Relaxed structures from a DFT study of an adlayer of Cp on Ru(10-11)

They can include metastable forms and reference structures, such as a clean host or a free molecule. Learned potentials proposed many of the starting structures, and made any amorphous part.

A slab (C5H5Ru96), relaxed in rev-vdW-DF2 with the first 48 atoms held:
106
Lattice="12.7002 0 0 -2.2867 12.4927 0 0 0 25" pbc="T T F"
Ru -0.196 1.928 6
Ru 6.154 1.928 6
Ru 1.54 4.01 6
Ru 7.89 4.01 6
Ru 3.275 6.092 6
Ru 9.625 6.092 6
Ru -1.339 8.174 6
Ru 5.011 8.174 6
Ru 0.396 10.256 6
Ru 6.746 10.256 6
Ru 2.132 12.338 6
Ru 8.482 12.338 6
Ru 2.401 1.528 6.343
Ru 8.751 1.528 6.343
Ru 4.136 3.61 6.343
Ru 10.486 3.61 6.343
Ru -0.478 5.692 6.343
Ru 5.872 5.692 6.343
Ru 1.257 7.774 6.343
Ru 7.607 7.774 6.343
Ru 2.993 9.856 6.343
Ru 9.343 9.856 6.343
Ru -1.622 11.938 6.343
Ru 4.728 11.938 6.343
Ru 4.419 1.61 8.058
Ru 10.769 1.61 8.058
Ru -0.196 3.692 8.058
Ru 6.154 3.692 8.058
Ru 1.54 5.774 8.058
Ru 7.89 5.774 8.058
Ru 3.275 7.856 8.058
Ru 9.625 7.856 8.058
Ru -1.339 9.939 8.058
Ru 5.011 9.939 8.058
Ru 0.396 12.021 8.058
Ru 6.746 12.021 8.058
Ru 0.665 1.21 8.401
Ru 7.015 1.21 8.401
Ru 2.401 3.292 8.401
Ru 8.751 3.292 8.401
Ru 4.136 5.374 8.401
Ru 10.486 5.374 8.401
Ru -0.478 7.456 8.401
Ru 5.872 7.456 8.401
Ru 1.257 9.539 8.401
Ru 7.607 9.539 8.401
Ru 2.993 11.621 8.401
Ru 9.343 11.621 8.401
Ru 2.675 1.3 10.128
Ru 4.405 3.382 10.147
Ru 10.765 3.377 10.15
Ru 9.616 9.632 10.147
Ru -1.349 11.709 10.128
Ru 9.028 1.302 10.155
Ru -0.206 5.46 10.155
Ru 6.151 5.462 10.153
Ru 1.53 7.549 10.158
Ru 7.884 7.541 10.153
Ru 3.263 9.631 10.172
Ru 4.999 11.711 10.158
Ru 5.266 0.891 10.491
Ru 11.626 0.892 10.475
Ru 0.665 2.979 10.475
Ru 7.007 2.981 10.48
Ru 2.397 5.073 10.482
Ru 8.747 5.06 10.48
Ru 10.478 7.146 10.48
Ru 4.127 7.156 10.485
Ru -0.479 9.234 10.491
Ru 5.853 9.227 10.485
Ru 1.243 11.315 10.484
Ru 7.591 11.303 10.482
Ru 0.95 0.972 12.136
Ru 7.335 0.974 12.138
Ru 2.708 3.035 12.142
Ru 9.059 3.041 12.143
Ru 4.444 5.118 12.144
Ru 10.789 5.117 12.143
Ru -0.188 7.184 12.138
Ru 6.185 7.196 12.143
Ru 7.914 9.282 12.144
Ru 9.651 11.365 12.142
Ru 1.566 9.274 12.193
Ru 3.309 11.365 12.193
Ru 9.9 0.581 12.426
Ru 5.283 2.683 12.418
Ru 11.627 2.659 12.426
Ru 0.66 4.731 12.426
Ru 7.013 4.744 12.429
Ru 2.393 6.768 12.421
Ru 8.745 6.823 12.429
Ru 4.176 8.87 12.444
Ru 10.461 8.895 12.418
Ru 5.923 11.002 12.421
Ru 3.526 0.62 12.485
Ru -0.526 10.995 12.485
C 0.748 10.176 14.236
C 2.272 12.008 14.236
C 2.112 9.628 14.268
C 3.059 10.766 14.268
C 0.828 11.659 14.282
H -0.051 9.638 14.75
H 4.942 0.398 14.75
H 2.322 8.723 14.845
H 3.987 10.725 14.845
H 0.169 12.207 14.96

A slab (C5H5Ru96), relaxed in rev-vdW-DF2 with the first 48 atoms held:
106
Lattice="12.7002 0 0 -2.2867 12.4927 0 0 0 25" pbc="T T F"
Ru -0.196 1.928 6
Ru 6.154 1.928 6
Ru 1.54 4.01 6
Ru 7.89 4.01 6
Ru 3.275 6.092 6
Ru 9.625 6.092 6
Ru -1.339 8.174 6
Ru 5.011 8.174 6
Ru 0.396 10.256 6
Ru 6.746 10.256 6
Ru 2.132 12.338 6
Ru 8.482 12.338 6
Ru 2.401 1.528 6.343
Ru 8.751 1.528 6.343
Ru 4.136 3.61 6.343
Ru 10.486 3.61 6.343
Ru -0.478 5.692 6.343
Ru 5.872 5.692 6.343
Ru 1.257 7.774 6.343
Ru 7.607 7.774 6.343
Ru 2.993 9.856 6.343
Ru 9.343 9.856 6.343
Ru -1.622 11.938 6.343
Ru 4.728 11.938 6.343
Ru 4.419 1.61 8.058
Ru 10.769 1.61 8.058
Ru -0.196 3.692 8.058
Ru 6.154 3.692 8.058
Ru 1.54 5.774 8.058
Ru 7.89 5.774 8.058
Ru 3.275 7.856 8.058
Ru 9.625 7.856 8.058
Ru -1.339 9.939 8.058
Ru 5.011 9.939 8.058
Ru 0.396 12.021 8.058
Ru 6.746 12.021 8.058
Ru 0.665 1.21 8.401
Ru 7.015 1.21 8.401
Ru 2.401 3.292 8.401
Ru 8.751 3.292 8.401
Ru 4.136 5.374 8.401
Ru 10.486 5.374 8.401
Ru -0.478 7.456 8.401
Ru 5.872 7.456 8.401
Ru 1.257 9.539 8.401
Ru 7.607 9.539 8.401
Ru 2.993 11.621 8.401
Ru 9.343 11.621 8.401
Ru 9.025 1.3 10.139
Ru 10.76 3.381 10.139
Ru 2.678 1.299 10.155
Ru 4.413 3.386 10.15
Ru -0.206 5.464 10.151
Ru 6.151 5.459 10.151
Ru 1.535 7.547 10.152
Ru 7.877 7.542 10.15
Ru 3.267 9.624 10.152
Ru 9.618 9.624 10.155
Ru -1.341 11.704 10.182
Ru 5.002 11.712 10.151
Ru 5.268 0.894 10.487
Ru 11.626 0.895 10.476
Ru 0.656 2.976 10.487
Ru 7.014 2.976 10.48
Ru 2.392 5.07 10.48
Ru 8.749 5.057 10.48
Ru 4.131 7.143 10.479
Ru 10.482 7.149 10.487
Ru -0.494 9.232 10.478
Ru 5.857 9.227 10.48
Ru 1.243 11.316 10.478
Ru 7.604 11.312 10.487
Ru 9.049 3.044 12.147
Ru 2.713 3.072 12.134
Ru 4.444 5.128 12.144
Ru -0.17 7.212 12.145
Ru 6.169 7.198 12.144
Ru 1.553 9.292 12.138
Ru 7.88 9.271 12.134
Ru 3.289 11.362 12.145
Ru 0.999 0.978 12.178
Ru 7.314 0.957 12.153
Ru 10.789 5.126 12.153
Ru 9.631 11.334 12.178
Ru 3.607 0.615 12.425
Ru 5.28 2.67 12.42
Ru 11.617 2.696 12.45
Ru 7.013 4.741 12.428
Ru 0.665 4.768 12.424
Ru 2.395 6.83 12.43
Ru 8.738 6.818 12.42
Ru 10.458 8.834 12.425
Ru 4.126 8.907 12.43
Ru 5.843 10.981 12.424
Ru 9.853 0.58 12.45
Ru -0.44 10.953 12.521
C 11.513 0.021 14.078
C 12.467 1.164 14.078
C 1.107 0.621 14.31
C 10.001 11.292 14.31
C -1.265 11.64 14.42
H 10.511 0.124 14.555
H 12.185 2.131 14.555
H 1.889 1.193 14.816
H 9.578 10.421 14.816
H -0.628 11.109 15.142

A slab (C5H5Ru96), relaxed in rev-vdW-DF2 with the first 48 atoms held:
106
Lattice="12.7002 0 0 -2.2867 12.4927 0 0 0 25" pbc="T T F"
Ru -0.196 1.928 6
Ru 6.154 1.928 6
Ru 1.54 4.01 6
Ru 7.89 4.01 6
Ru 3.275 6.092 6
Ru 9.625 6.092 6
Ru -1.339 8.174 6
Ru 5.011 8.174 6
Ru 0.396 10.256 6
Ru 6.746 10.256 6
Ru 2.132 12.338 6
Ru 8.482 12.338 6
Ru 2.401 1.528 6.343
Ru 8.751 1.528 6.343
Ru 4.136 3.61 6.343
Ru 10.486 3.61 6.343
Ru -0.478 5.692 6.343
Ru 5.872 5.692 6.343
Ru 1.257 7.774 6.343
Ru 7.607 7.774 6.343
Ru 2.993 9.856 6.343
Ru 9.343 9.856 6.343
Ru -1.622 11.938 6.343
Ru 4.728 11.938 6.343
Ru 4.419 1.61 8.058
Ru 10.769 1.61 8.058
Ru -0.196 3.692 8.058
Ru 6.154 3.692 8.058
Ru 1.54 5.774 8.058
Ru 7.89 5.774 8.058
Ru 3.275 7.856 8.058
Ru 9.625 7.856 8.058
Ru -1.339 9.939 8.058
Ru 5.011 9.939 8.058
Ru 0.396 12.021 8.058
Ru 6.746 12.021 8.058
Ru 0.665 1.21 8.401
Ru 7.015 1.21 8.401
Ru 2.401 3.292 8.401
Ru 8.751 3.292 8.401
Ru 4.136 5.374 8.401
Ru 10.486 5.374 8.401
Ru -0.478 7.456 8.401
Ru 5.872 7.456 8.401
Ru 1.257 9.539 8.401
Ru 7.607 9.539 8.401
Ru 2.993 11.621 8.401
Ru 9.343 11.621 8.401
Ru 9.022 1.304 10.144
Ru 4.41 3.385 10.15
Ru 10.757 3.382 10.147
Ru -0.203 5.464 10.147
Ru 6.149 5.461 10.15
Ru 1.536 7.546 10.149
Ru 7.878 7.545 10.15
Ru 3.267 9.623 10.149
Ru 5.002 11.709 10.147
Ru 2.676 1.297 10.157
Ru 9.62 9.627 10.157
Ru -1.345 11.708 10.151
Ru 5.275 0.897 10.484
Ru 11.611 0.906 10.494
Ru 0.647 2.979 10.483
Ru 7.033 2.973 10.495
Ru 8.756 5.039 10.495
Ru 2.393 5.058 10.48
Ru 4.13 7.144 10.475
Ru 10.48 7.142 10.483
Ru -0.485 9.225 10.479
Ru 5.869 9.229 10.48
Ru 1.252 11.308 10.48
Ru 7.599 11.32 10.484
Ru 0.983 0.949 12.14
Ru 7.283 0.935 12.143
Ru 2.698 3.037 12.146
Ru 4.429 5.126 12.144
Ru 10.805 5.161 12.142
Ru -0.173 7.216 12.142
Ru 6.169 7.213 12.143
Ru 1.559 9.287 12.145
Ru 7.912 9.291 12.146
Ru 3.285 11.364 12.141
Ru 9.657 11.353 12.14
Ru 9.044 3.052 12.184
Ru 3.542 0.579 12.431
Ru 5.27 2.668 12.421
Ru 0.687 4.778 12.413
Ru 6.99 4.76 12.415
Ru 2.394 6.829 12.424
Ru 8.738 6.828 12.421
Ru 4.127 8.907 12.424
Ru 10.482 8.904 12.431
Ru -0.482 10.988 12.427
Ru 5.838 10.956 12.413
Ru 9.896 0.508 12.509
Ru 11.697 2.667 12.513
C 9.291 2.865 14.327
C 9.182 1.401 14.478
C 10.725 3.186 14.486
C 10.499 0.851 14.624
C 11.457 1.96 14.624
H 8.271 0.915 14.832
H 8.532 3.518 14.771
H 11.071 4.152 14.855
H -0.243 1.875 15.051
H 8.435 12.369 15.059

A slab (C5H5Ru96), relaxed in rev-vdW-DF2 with the first 48 atoms held:
106
Lattice="12.7002 0 0 -2.2867 12.4927 0 0 0 25" pbc="T T F"
Ru -0.196 1.928 6
Ru 6.154 1.928 6
Ru 1.54 4.01 6
Ru 7.89 4.01 6
Ru 3.275 6.092 6
Ru 9.625 6.092 6
Ru -1.339 8.174 6
Ru 5.011 8.174 6
Ru 0.396 10.256 6
Ru 6.746 10.256 6
Ru 2.132 12.338 6
Ru 8.482 12.338 6
Ru 2.401 1.528 6.343
Ru 8.751 1.528 6.343
Ru 4.136 3.61 6.343
Ru 10.486 3.61 6.343
Ru -0.478 5.692 6.343
Ru 5.872 5.692 6.343
Ru 1.257 7.774 6.343
Ru 7.607 7.774 6.343
Ru 2.993 9.856 6.343
Ru 9.343 9.856 6.343
Ru -1.622 11.938 6.343
Ru 4.728 11.938 6.343
Ru 4.419 1.61 8.058
Ru 10.769 1.61 8.058
Ru -0.196 3.692 8.058
Ru 6.154 3.692 8.058
Ru 1.54 5.774 8.058
Ru 7.89 5.774 8.058
Ru 3.275 7.856 8.058
Ru 9.625 7.856 8.058
Ru -1.339 9.939 8.058
Ru 5.011 9.939 8.058
Ru 0.396 12.021 8.058
Ru 6.746 12.021 8.058
Ru 0.665 1.21 8.401
Ru 7.015 1.21 8.401
Ru 2.401 3.292 8.401
Ru 8.751 3.292 8.401
Ru 4.136 5.374 8.401
Ru 10.486 5.374 8.401
Ru -0.478 7.456 8.401
Ru 5.872 7.456 8.401
Ru 1.257 9.539 8.401
Ru 7.607 9.539 8.401
Ru 2.993 11.621 8.401
Ru 9.343 11.621 8.401
Ru 9.019 1.302 10.148
Ru -0.197 5.457 10.145
Ru 3.263 9.632 10.148
Ru 5.002 11.71 10.146
Ru 2.676 1.3 10.151
Ru 4.41 3.379 10.151
Ru 10.761 3.38 10.156
Ru 6.143 5.468 10.152
Ru 1.534 7.545 10.155
Ru 7.888 7.54 10.178
Ru 9.626 9.623 10.174
Ru -1.353 11.712 10.153
Ru 5.269 0.901 10.475
Ru 11.62 0.897 10.48
Ru 0.657 2.978 10.479
Ru 7.007 2.987 10.482
Ru 2.396 5.063 10.479
Ru 8.738 5.067 10.483
Ru 4.129 7.147 10.479
Ru 10.476 7.146 10.471
Ru -0.489 9.232 10.482
Ru 5.887 9.226 10.494
Ru 1.244 11.309 10.482
Ru 7.606 11.288 10.494
Ru 0.965 0.971 12.144
Ru 7.305 0.97 12.142
Ru 2.697 3.045 12.143
Ru 9.051 3.054 12.146
Ru 4.425 5.122 12.144
Ru 10.805 5.112 12.126
Ru -0.162 7.19 12.125
Ru 6.139 7.192 12.139
Ru 1.546 9.286 12.146
Ru 3.281 11.378 12.142
Ru 9.652 11.405 12.141
Ru 7.895 9.299 12.238
Ru 3.535 0.589 12.425
Ru 9.869 0.594 12.416
Ru 5.265 2.663 12.425
Ru 11.621 2.658 12.432
Ru 0.661 4.742 12.427
Ru 6.98 4.723 12.418
Ru 2.398 6.829 12.432
Ru 4.114 8.923 12.416
Ru -0.467 11.023 12.418
Ru 5.831 11.019 12.411
Ru 8.773 6.767 12.496
Ru 10.551 8.885 12.49
C 7.604 8.674 14.4
C 8.55 9.748 14.402
C 8.341 7.401 14.503
C 9.757 7.732 14.536
C 9.904 9.181 14.506
H 6.564 8.78 14.711
H 8.312 10.77 14.697
H 10.526 7.059 14.91
H 7.928 6.54 15.034
H 10.708 9.7 15.035

A slab (C5H5Ru96), relaxed in rev-vdW-DF2 with the first 48 atoms held:
106
Lattice="12.7002 0 0 -2.2867 12.4927 0 0 0 25" pbc="T T F"
Ru -0.196 1.928 6
Ru 6.154 1.928 6
Ru 1.54 4.01 6
Ru 7.89 4.01 6
Ru 3.275 6.092 6
Ru 9.625 6.092 6
Ru -1.339 8.174 6
Ru 5.011 8.174 6
Ru 0.396 10.256 6
Ru 6.746 10.256 6
Ru 2.132 12.338 6
Ru 8.482 12.338 6
Ru 2.401 1.528 6.343
Ru 8.751 1.528 6.343
Ru 4.136 3.61 6.343
Ru 10.486 3.61 6.343
Ru -0.478 5.692 6.343
Ru 5.872 5.692 6.343
Ru 1.257 7.774 6.343
Ru 7.607 7.774 6.343
Ru 2.993 9.856 6.343
Ru 9.343 9.856 6.343
Ru -1.622 11.938 6.343
Ru 4.728 11.938 6.343
Ru 4.419 1.61 8.058
Ru 10.769 1.61 8.058
Ru -0.196 3.692 8.058
Ru 6.154 3.692 8.058
Ru 1.54 5.774 8.058
Ru 7.89 5.774 8.058
Ru 3.275 7.856 8.058
Ru 9.625 7.856 8.058
Ru -1.339 9.939 8.058
Ru 5.011 9.939 8.058
Ru 0.396 12.021 8.058
Ru 6.746 12.021 8.058
Ru 0.665 1.21 8.401
Ru 7.015 1.21 8.401
Ru 2.401 3.292 8.401
Ru 8.751 3.292 8.401
Ru 4.136 5.374 8.401
Ru 10.486 5.374 8.401
Ru -0.478 7.456 8.401
Ru 5.872 7.456 8.401
Ru 1.257 9.539 8.401
Ru 7.607 9.539 8.401
Ru 2.993 11.621 8.401
Ru 9.343 11.621 8.401
Ru 9.025 1.297 10.137
Ru 4.414 3.378 10.15
Ru 10.759 3.376 10.15
Ru 3.272 9.63 10.15
Ru 5.005 11.71 10.137
Ru 2.677 1.301 10.155
Ru -0.199 5.462 10.153
Ru 6.145 5.461 10.155
Ru 1.534 7.54 10.153
Ru 7.883 7.551 10.153
Ru 9.609 9.635 10.165
Ru -1.353 11.707 10.153
Ru 5.275 0.888 10.476
Ru 11.624 0.883 10.486
Ru 0.659 2.983 10.479
Ru 7.018 2.98 10.476
Ru 2.397 5.059 10.481
Ru 8.744 5.072 10.476
Ru 4.127 7.143 10.479
Ru 10.477 7.153 10.478
Ru -0.494 9.227 10.478
Ru 5.88 9.229 10.486
Ru 1.241 11.307 10.476
Ru 7.586 11.32 10.511
Ru 0.973 0.973 12.136
Ru 7.293 0.978 12.136
Ru 2.71 3.04 12.146
Ru 9.061 3.038 12.142
Ru 4.44 5.115 12.146
Ru 10.785 5.127 12.14
Ru -0.169 7.199 12.142
Ru 6.16 7.196 12.136
Ru 1.554 9.289 12.14
Ru 3.299 11.361 12.142
Ru 7.916 9.276 12.208
Ru 9.657 11.365 12.208
Ru 3.545 0.573 12.424
Ru 5.279 2.657 12.426
Ru 11.634 2.695 12.421
Ru 0.659 4.743 12.428
Ru 7.017 4.739 12.424
Ru 2.395 6.826 12.428
Ru 8.747 6.797 12.418
Ru 4.099 8.892 12.421
Ru 10.516 8.878 12.427
Ru -0.455 10.993 12.418
Ru 9.906 0.62 12.511
Ru 5.83 10.965 12.511
C 8.641 10.445 14.154
C 7.205 10.091 14.277
C 8.726 11.922 14.278
C 6.45 11.312 14.541
C 7.387 12.44 14.542
H 6.891 9.136 14.701
H 9.374 9.835 14.694
H 9.607 12.405 14.702
H 9.504 0.839 15.15
H 5.543 11.314 15.151

A slab (C10H10Ru96), relaxed in rev-vdW-DF2 with the first 48 atoms held:
116
Lattice="12.7002 0 0 -2.2867 12.4927 0 0 0 25" pbc="T T F"
Ru -0.196 1.928 6
Ru 6.154 1.928 6
Ru 1.54 4.01 6
Ru 7.89 4.01 6
Ru 3.275 6.092 6
Ru 9.625 6.092 6
Ru -1.339 8.174 6
Ru 5.011 8.174 6
Ru 0.396 10.256 6
Ru 6.746 10.256 6
Ru 2.132 12.338 6
Ru 8.482 12.338 6
Ru 2.401 1.528 6.343
Ru 8.751 1.528 6.343
Ru 4.136 3.61 6.343
Ru 10.486 3.61 6.343
Ru -0.478 5.692 6.343
Ru 5.872 5.692 6.343
Ru 1.257 7.774 6.343
Ru 7.607 7.774 6.343
Ru 2.993 9.856 6.343
Ru 9.343 9.856 6.343
Ru -1.622 11.938 6.343
Ru 4.728 11.938 6.343
Ru 4.419 1.61 8.058
Ru 10.769 1.61 8.058
Ru -0.196 3.692 8.058
Ru 6.154 3.692 8.058
Ru 1.54 5.774 8.058
Ru 7.89 5.774 8.058
Ru 3.275 7.856 8.058
Ru 9.625 7.856 8.058
Ru -1.339 9.939 8.058
Ru 5.011 9.939 8.058
Ru 0.396 12.021 8.058
Ru 6.746 12.021 8.058
Ru 0.665 1.21 8.401
Ru 7.015 1.21 8.401
Ru 2.401 3.292 8.401
Ru 8.751 3.292 8.401
Ru 4.136 5.374 8.401
Ru 10.486 5.374 8.401
Ru -0.478 7.456 8.401
Ru 5.872 7.456 8.401
Ru 1.257 9.539 8.401
Ru 7.607 9.539 8.401
Ru 2.993 11.621 8.401
Ru 9.343 11.621 8.401
Ru 9.026 1.301 10.142
Ru 10.756 3.376 10.127
Ru -0.208 5.469 10.126
Ru 7.883 7.547 10.142
Ru 9.613 9.622 10.127
Ru -1.351 11.715 10.126
Ru 2.662 1.304 10.164
Ru 4.412 3.38 10.156
Ru 6.15 5.462 10.153
Ru 1.518 7.551 10.164
Ru 3.268 9.626 10.156
Ru 5.007 11.708 10.153
Ru 5.26 0.896 10.481
Ru 11.639 0.903 10.486
Ru 0.652 2.999 10.486
Ru 7.003 2.971 10.48
Ru 2.387 5.061 10.495
Ru 8.744 5.058 10.472
Ru 4.117 7.142 10.481
Ru 10.495 7.15 10.486
Ru -0.491 9.246 10.486
Ru 5.859 9.217 10.48
Ru 1.244 11.307 10.495
Ru 7.601 11.304 10.472
Ru 7.329 0.952 12.141
Ru 9.058 3.03 12.138
Ru 4.47 5.123 12.138
Ru 10.763 5.111 12.129
Ru 6.186 7.198 12.141
Ru 7.914 9.277 12.138
Ru 3.327 11.369 12.138
Ru 9.619 11.357 12.128
Ru 0.979 0.94 12.195
Ru 2.722 3.03 12.195
Ru -0.164 7.186 12.195
Ru 1.578 9.276 12.194
Ru 3.59 0.557 12.428
Ru 9.877 0.56 12.418
Ru 5.334 2.666 12.422
Ru 7.024 4.741 12.428
Ru 2.446 6.803 12.428
Ru 8.733 6.806 12.418
Ru 4.191 8.912 12.422
Ru 5.88 10.987 12.428
Ru 11.58 2.653 12.487
Ru 0.648 4.719 12.472
Ru 10.437 8.9 12.487
Ru -0.495 10.965 12.472
C 0.136 1.873 14.244
C -1.007 8.119 14.244
C 1.493 1.307 14.267
C 2.457 2.429 14.271
C 0.24 3.355 14.298
C 1.686 3.682 14.253
C 0.35 7.553 14.267
C 1.314 8.677 14.271
C -0.904 9.601 14.298
C 0.542 9.929 14.253
H 1.693 0.401 14.848
H 12.031 1.346 14.761
H 3.385 2.373 14.848
H 2.092 4.556 14.766
H 0.55 6.648 14.849
H 10.888 7.591 14.761
H 2.242 8.621 14.848
H 0.947 10.804 14.766
H -0.42 3.91 14.969
H -1.565 10.156 14.969

A slab (C10H10Ru96), relaxed in rev-vdW-DF2 with the first 48 atoms held:
116
Lattice="12.7002 0 0 -2.2867 12.4927 0 0 0 25" pbc="T T F"
Ru -0.196 1.928 6
Ru 6.154 1.928 6
Ru 1.54 4.01 6
Ru 7.89 4.01 6
Ru 3.275 6.092 6
Ru 9.625 6.092 6
Ru -1.339 8.174 6
Ru 5.011 8.174 6
Ru 0.396 10.256 6
Ru 6.746 10.256 6
Ru 2.132 12.338 6
Ru 8.482 12.338 6
Ru 2.401 1.528 6.343
Ru 8.751 1.528 6.343
Ru 4.136 3.61 6.343
Ru 10.486 3.61 6.343
Ru -0.478 5.692 6.343
Ru 5.872 5.692 6.343
Ru 1.257 7.774 6.343
Ru 7.607 7.774 6.343
Ru 2.993 9.856 6.343
Ru 9.343 9.856 6.343
Ru -1.622 11.938 6.343
Ru 4.728 11.938 6.343
Ru 4.419 1.61 8.058
Ru 10.769 1.61 8.058
Ru -0.196 3.692 8.058
Ru 6.154 3.692 8.058
Ru 1.54 5.774 8.058
Ru 7.89 5.774 8.058
Ru 3.275 7.856 8.058
Ru 9.625 7.856 8.058
Ru -1.339 9.939 8.058
Ru 5.011 9.939 8.058
Ru 0.396 12.021 8.058
Ru 6.746 12.021 8.058
Ru 0.665 1.21 8.401
Ru 7.015 1.21 8.401
Ru 2.401 3.292 8.401
Ru 8.751 3.292 8.401
Ru 4.136 5.374 8.401
Ru 10.486 5.374 8.401
Ru -0.478 7.456 8.401
Ru 5.872 7.456 8.401
Ru 1.257 9.539 8.401
Ru 7.607 9.539 8.401
Ru 2.993 11.621 8.401
Ru 9.343 11.621 8.401
Ru 9.02 1.3 10.126
Ru 10.762 3.385 10.125
Ru -0.211 5.464 10.144
Ru 6.149 5.458 10.149
Ru 1.532 7.547 10.149
Ru 3.268 9.626 10.136
Ru 5 11.715 10.132
Ru 2.674 1.298 10.155
Ru 4.408 3.382 10.151
Ru 7.886 7.54 10.181
Ru 9.611 9.636 10.162
Ru -1.351 11.719 10.169
Ru 5.266 0.887 10.48
Ru 11.612 0.908 10.486
Ru 0.655 2.973 10.485
Ru 7.014 2.981 10.479
Ru 2.385 5.064 10.477
Ru 8.744 5.068 10.475
Ru 4.135 7.146 10.482
Ru 10.476 7.165 10.474
Ru -0.494 9.237 10.49
Ru 5.871 9.228 10.476
Ru 1.247 11.305 10.483
Ru 7.609 11.313 10.508
Ru 7.327 0.952 12.143
Ru 2.721 3.05 12.135
Ru 9.044 3.059 12.135
Ru 4.416 5.106 12.13
Ru 10.788 5.123 12.133
Ru -0.176 7.194 12.141
Ru 1.568 9.274 12.148
Ru 3.296 11.365 12.145
Ru 0.989 0.966 12.185
Ru 6.158 7.161 12.172
Ru 7.934 9.282 12.187
Ru 9.669 11.384 12.198
Ru 3.599 0.586 12.424
Ru 5.282 2.654 12.417
Ru 6.992 4.668 12.421
Ru 0.667 4.764 12.418
Ru 2.377 6.813 12.424
Ru 10.548 8.886 12.418
Ru -0.431 10.956 12.436
Ru 5.837 11.001 12.44
Ru 9.858 0.61 12.488
Ru 11.618 2.715 12.487
Ru 8.788 6.774 12.522
Ru 4.092 8.903 12.451
C 5.726 8.317 14.074
C 6.688 9.454 14.083
C -0.036 1.664 14.244
C 8.868 12.315 14.23
C 0.762 0.431 14.267
C 11.226 1.307 14.288
C 6.488 7.088 14.303
C 8.025 8.895 14.307
C 10.239 11.779 14.262
C 7.926 7.421 14.417
H 4.719 8.429 14.542
H 6.394 10.409 14.574
H 0.345 2.555 14.746
H 1.694 0.393 14.839
H 6.054 6.219 14.801
H 8.807 9.443 14.836
H 10.469 10.883 14.848
H 8.079 11.786 14.769
H 10.559 1.847 14.964
H 8.555 6.885 15.142

A slab (C10H10Ru96), relaxed in rev-vdW-DF2 with the first 48 atoms held:
116
Lattice="12.7002 0 0 -2.2867 12.4927 0 0 0 25" pbc="T T F"
Ru -0.196 1.928 6
Ru 6.154 1.928 6
Ru 1.54 4.01 6
Ru 7.89 4.01 6
Ru 3.275 6.092 6
Ru 9.625 6.092 6
Ru -1.339 8.174 6
Ru 5.011 8.174 6
Ru 0.396 10.256 6
Ru 6.746 10.256 6
Ru 2.132 12.338 6
Ru 8.482 12.338 6
Ru 2.401 1.528 6.343
Ru 8.751 1.528 6.343
Ru 4.136 3.61 6.343
Ru 10.486 3.61 6.343
Ru -0.478 5.692 6.343
Ru 5.872 5.692 6.343
Ru 1.257 7.774 6.343
Ru 7.607 7.774 6.343
Ru 2.993 9.856 6.343
Ru 9.343 9.856 6.343
Ru -1.622 11.938 6.343
Ru 4.728 11.938 6.343
Ru 4.419 1.61 8.058
Ru 10.769 1.61 8.058
Ru -0.196 3.692 8.058
Ru 6.154 3.692 8.058
Ru 1.54 5.774 8.058
Ru 7.89 5.774 8.058
Ru 3.275 7.856 8.058
Ru 9.625 7.856 8.058
Ru -1.339 9.939 8.058
Ru 5.011 9.939 8.058
Ru 0.396 12.021 8.058
Ru 6.746 12.021 8.058
Ru 0.665 1.21 8.401
Ru 7.015 1.21 8.401
Ru 2.401 3.292 8.401
Ru 8.751 3.292 8.401
Ru 4.136 5.374 8.401
Ru 10.486 5.374 8.401
Ru -0.478 7.456 8.401
Ru 5.872 7.456 8.401
Ru 1.257 9.539 8.401
Ru 7.607 9.539 8.401
Ru 2.993 11.621 8.401
Ru 9.343 11.621 8.401
Ru 2.673 1.298 10.117
Ru 4.401 3.383 10.118
Ru -0.201 5.457 10.148
Ru 6.139 5.462 10.143
Ru 3.266 9.631 10.148
Ru -1.349 11.721 10.143
Ru 9.019 1.303 10.153
Ru 10.766 3.384 10.153
Ru 1.529 7.546 10.152
Ru 7.891 7.54 10.18
Ru 9.623 9.623 10.154
Ru 4.994 11.717 10.165
Ru 5.267 0.901 10.488
Ru 11.612 0.898 10.478
Ru 0.662 2.973 10.472
Ru 7.001 2.974 10.498
Ru 2.394 5.062 10.472
Ru 8.732 5.066 10.476
Ru 10.477 7.148 10.473
Ru 4.142 7.157 10.488
Ru -0.489 9.226 10.486
Ru 5.87 9.234 10.482
Ru 1.264 11.315 10.492
Ru 7.589 11.302 10.485
Ru 0.975 0.96 12.136
Ru 2.677 3.051 12.129
Ru 9.076 3.058 12.139
Ru 4.413 5.105 12.128
Ru 10.792 5.123 12.135
Ru -0.18 7.191 12.141
Ru 1.549 9.262 12.149
Ru 9.659 11.393 12.133
Ru 7.321 0.96 12.205
Ru 6.167 7.161 12.185
Ru 7.959 9.287 12.186
Ru 3.301 11.365 12.198
Ru 9.937 0.603 12.416
Ru 11.634 2.664 12.431
Ru 0.658 4.741 12.432
Ru 6.999 4.692 12.41
Ru 2.375 6.803 12.424
Ru 4.102 8.857 12.442
Ru 10.553 8.935 12.425
Ru -0.495 10.985 12.411
Ru 5.918 10.985 12.445
Ru 3.493 0.588 12.488
Ru 5.247 2.696 12.482
Ru 8.795 6.776 12.517
C 5.787 8.31 14.092
C 6.756 9.443 14.098
C 6.987 0.432 14.286
C 4.757 1.311 14.319
C 6.195 1.668 14.277
C 6.547 7.08 14.318
C 8.089 8.882 14.319
C 3.757 11.783 14.282
C 2.394 12.326 14.278
C 7.986 7.41 14.43
H 4.779 8.418 14.555
H 6.502 10.406 14.588
H 6.578 2.55 14.795
H 6.11 6.212 14.816
H 8.879 9.444 14.822
H 1.597 11.78 14.787
H 7.915 0.392 14.862
H 3.97 10.879 14.861
H 4.07 1.877 14.952
H 8.618 6.869 15.147
